Relaxed crystal structures

MgTiIr2 (Fm-3m), relaxed in LDA:
{"group": "Fm-3m", "cell": {"a": 6.079}, "sites": [["Mg", "4a", 0, 0, 0], ["Ti", "4b", 0.5, 0.5, 0.5], ["Ir", "8c", 0.25, 0.25, 0.25]]}

Nb3Ir (Pm-3n), relaxed in LDA:
{"group": "Pm-3n", "cell": {"a": 5.081}, "sites": [["Ir", "2a", 0, 0, 0], ["Nb", "6c", 0.25, 0, 0.5]]}

MgZrIr2 (Fm-3m), relaxed in LDA:
{"group": "Fm-3m", "cell": {"a": 6.305}, "sites": [["Mg", "4a", 0, 0, 0], ["Zr", "4b", 0.5, 0.5, 0.5], ["Ir", "8c", 0.25, 0.25, 0.25]]}

Ti3Mo3Ir2 (R32), relaxed in LDA:
{"group": "R32", "cell": {"a": 6.913, "c": 8.523}, "sites": [["Ir", "6c", 0, 0, 0.2481], ["Ti", "9d", 0.7521, 0, 0], ["Mo", "9e", 0.2525, 0, 0.5]]}
